Relaxed structures: Pmmn CuTe(001) on P63mc ZnO(10-10)

4 cells of CuTe(001) on 3 of ZnO(10-10), with [100] along [1-210]; the film is strained by +1.2% and −2.1% in the plane and +0.4% along its normal. The learned potential PET-MAD placed the film on the substrate, for up to three pairs of terminations. DFT then relaxed up to 6 Å on each side of the interface, with the rest of the substrate held and the rest of the film rigid, and the same atoms of each slab alone.

The interface (16 Cu, 48 O, 16 Te and 48 Zn atoms), relaxed in r2SCAN+rVV10:
128
Lattice="3.232 0 0 0 15.6056 0 0 0 48" pbc="T T F"
O 1.613 3.217 7.029
O 1.613 8.418 7.029
O 1.613 13.62 7.029
Zn 1.609 5.027 7.353
Zn 1.609 10.229 7.353
Zn 1.609 15.431 7.353
Zn 3.229 2.608 7.831
Zn 3.229 7.809 7.831
Zn 3.229 13.011 7.831
O 3.225 0.644 7.958
O 3.225 5.846 7.958
O 3.225 11.047 7.958
O 3.231 3.235 9.787
O 3.231 8.436 9.787
O 3.231 13.638 9.787
Zn 3.231 5.194 9.86
Zn 3.231 10.396 9.86
Zn 3.231 15.598 9.86
O 1.615 0.644 10.737
Zn 1.615 2.624 10.705
O 1.615 5.846 10.737
Zn 1.615 7.826 10.705
O 1.615 11.048 10.737
Zn 1.615 13.028 10.705
Zn 1.616 0.002 12.591
O 1.616 3.228 12.591
Zn 1.616 5.204 12.591
O 1.616 8.43 12.591
Zn 1.616 10.406 12.591
O 1.616 13.632 12.591
O 0 0.627 13.524
Zn 0 2.603 13.524
O 0 5.829 13.524
Zn 0 7.805 13.524
O 0 11.031 13.524
Zn 0 13.007 13.524
Zn 0 0.002 15.39
O 0 3.228 15.39
Zn 0 5.204 15.39
O 0 8.43 15.39
Zn 0 10.406 15.39
O 0 13.632 15.39
O 1.616 0.627 16.323
Zn 1.616 2.603 16.323
O 1.616 5.829 16.323
Zn 1.616 7.805 16.323
O 1.616 11.031 16.323
Zn 1.616 13.007 16.323
Zn 1.616 0.002 18.189
O 1.616 3.228 18.189
Zn 1.616 5.204 18.189
O 1.616 8.43 18.189
Zn 1.616 10.406 18.189
O 1.616 13.632 18.189
O 0 0.627 19.122
Zn 0 2.603 19.122
O 0 5.829 19.122
Zn 0 7.805 19.122
O 0 11.031 19.122
Zn 0 13.007 19.122
Zn 0 0.002 20.988
O 0 3.228 20.988
Zn 0 5.204 20.988
O 0 8.43 20.988
Zn 0 10.406 20.988
O 0 13.632 20.988
O 1.616 0.627 21.921
Zn 1.616 2.603 21.921
O 1.616 5.829 21.921
Zn 1.616 7.805 21.921
O 1.616 11.031 21.921
Zn 1.616 13.007 21.921
Zn 1.603 0.012 23.791
O 1.612 3.239 23.781
Zn 1.613 5.22 23.796
O 1.624 8.436 23.779
Zn 1.611 10.412 23.797
O 1.612 13.639 23.786
O 3.219 0.634 24.698
Zn 3.228 2.595 24.664
O 3.229 5.827 24.71
Zn 0.009 7.79 24.674
O 3.227 11.029 24.713
Zn 3.229 12.986 24.672
O 3.228 3.267 26.564
Zn 3.223 5.252 26.64
O 0.028 8.418 26.557
Zn 3.213 10.388 26.636
O 3.23 13.626 26.579
Zn 3.195 15.598 26.613
Zn 1.614 2.479 27.216
Zn 1.642 7.7 27.331
Zn 1.613 12.833 27.263
O 1.576 0.633 27.41
O 1.604 5.836 27.486
O 1.595 10.98 27.469
Te 2.507 4.447 30.108
Te 2.481 8.514 30.056
Te 2.549 12.554 30.191
Te 2.602 0.715 30.284
Cu 2.519 6.519 31.698
Cu 2.516 10.481 31.75
Cu 2.554 2.646 31.969
Cu 2.561 14.39 31.99
Cu 0.907 8.489 32.228
Cu 0.921 4.591 32.286
Cu 0.936 12.426 32.377
Cu 0.942 0.718 32.477
Te 0.884 6.553 33.923
Te 0.889 10.408 33.946
Te 0.944 2.72 34.111
Te 0.949 14.347 34.134
Te 2.536 0.714 37.405
Te 2.536 4.615 37.405
Te 2.536 8.516 37.405
Te 2.536 12.418 37.405
Cu 2.545 2.663 39.095
Cu 2.545 6.565 39.095
Cu 2.545 10.466 39.095
Cu 2.545 14.368 39.095
Cu 0.925 0.709 39.56
Cu 0.925 4.61 39.56
Cu 0.925 8.511 39.56
Cu 0.925 12.413 39.56
Te 0.921 2.66 41.26
Te 0.921 6.561 41.26
Te 0.921 10.463 41.26
Te 0.921 14.364 41.26

The strained slab of Pmmn CuTe(001) alone (16 Cu and 16 Te atoms), relaxed in r2SCAN+rVV10:
32
Lattice="3.232 0 0 0 15.6056 0 0 0 24" pbc="T T F"
Te 2.515 0.696 6.459
Te 2.515 4.598 6.459
Te 2.515 8.498 6.459
Te 2.515 12.4 6.459
Cu 2.515 2.647 8.154
Cu 2.515 6.548 8.155
Cu 2.515 10.449 8.154
Cu 2.515 14.351 8.153
Cu 0.899 0.696 8.636
Cu 0.899 4.598 8.637
Cu 0.899 8.499 8.638
Cu 0.899 12.4 8.637
Te 0.899 2.647 10.324
Te 0.899 6.548 10.325
Te 0.899 10.45 10.324
Te 0.899 14.351 10.324
Te 2.514 0.704 13.569
Te 2.514 4.605 13.569
Te 2.514 8.506 13.569
Te 2.514 12.408 13.569
Cu 2.523 2.654 15.259
Cu 2.523 6.555 15.259
Cu 2.523 10.456 15.259
Cu 2.523 14.358 15.259
Cu 0.903 0.699 15.725
Cu 0.903 4.6 15.725
Cu 0.903 8.501 15.725
Cu 0.903 12.403 15.725
Te 0.899 2.65 17.424
Te 0.899 6.551 17.424
Te 0.899 10.453 17.424
Te 0.899 14.354 17.424
